Relaxed point defects in Hf2AlN (P63/mmc)

Each is one defect in a periodic cell, named by the atoms that it adds and removes. Nearby atoms may have rearranged, and its site needn't be the most stable one. Unless it was free, the lattice is the bulk crystal's, which may come from another functional.

One interstitial Fe atom (Al18FeHf36N18, net moment 2.5 μB), relaxed in r2SCAN with the lattice free:
73
Lattice="9.5771 0.0083 0 4.7814 -8.283 0 0 0 -14.2587" pbc="T T T"
Hf 4.802 -4.582 -13.051
Hf 7.943 -4.555 -13.078
Hf 6.387 -7.317 -13.028
Hf 9.535 -7.324 -12.959
Hf 12.755 -7.298 -12.984
Hf 3.197 -1.805 -12.96
Hf 6.387 -1.807 -13.006
Hf 9.565 -1.79 -12.959
Hf 11.14 -4.518 -12.913
Al 4.906 -6.577 -10.701
Al 11.148 -6.446 -10.701
Al 7.94 -6.198 -10.701
Al 3.403 -4.138 -10.701
Al 6.286 -3.659 -10.701
Al 9.103 -3.701 -10.701
Al 1.579 -2.35 -10.701
Al 4.896 -0.922 -10.701
Al 7.914 -0.822 -10.701
Fe 2.392 -0.188 -10.701
Hf 11.14 -4.518 -8.489
Hf 6.387 -7.317 -8.375
Hf 9.535 -7.324 -8.444
Hf 12.755 -7.298 -8.419
Hf 4.802 -4.582 -8.352
Hf 3.197 -1.805 -8.442
Hf 6.387 -1.807 -8.397
Hf 9.565 -1.79 -8.443
Hf 7.943 -4.555 -8.325
N 7.974 -8.255 -7.119
N 4.77 -8.244 -7.135
N 11.154 -8.23 -7.144
N 3.165 -5.477 -7.133
N 6.372 -5.484 -7.072
N 9.573 -5.48 -7.134
N 1.588 -2.72 -7.132
N 4.787 -2.722 -7.114
N 7.977 -2.702 -7.107
Hf 11.156 -6.387 -5.872
Hf 3.174 -3.638 -5.863
Hf 9.578 -3.632 -5.854
Hf 1.587 -0.885 -5.861
Hf 4.784 -0.877 -5.856
Hf 7.977 -0.867 -5.854
Hf 4.767 -6.408 -5.832
Hf 7.98 -6.407 -5.83
Hf 6.378 -3.632 -5.81
Al 6.37 -7.345 -3.572
Al 9.589 -7.32 -3.572
Al 12.737 -7.316 -3.572
Al 4.747 -4.553 -3.572
Al 8.015 -4.561 -3.572
Al 11.164 -4.552 -3.572
Al 3.176 -1.797 -3.572
Al 6.38 -1.767 -3.572
Al 9.577 -1.795 -3.572
Hf 4.767 -6.408 -1.311
Hf 7.98 -6.407 -1.314
Hf 11.156 -6.387 -1.272
Hf 3.174 -3.638 -1.281
Hf 6.378 -3.632 -1.334
Hf 9.578 -3.632 -1.29
Hf 1.587 -0.885 -1.283
Hf 4.784 -0.877 -1.288
Hf 7.977 -0.867 -1.29
N 6.372 -5.484 -0.072
N 7.974 -8.255 -0.024
N 4.77 -8.244 -0.009
N 11.154 -8.23 0
N 3.165 -5.477 -0.011
N 9.573 -5.48 -0.01
N 1.588 -2.72 -0.012
N 4.787 -2.722 -0.03
N 7.977 -2.702 -0.037
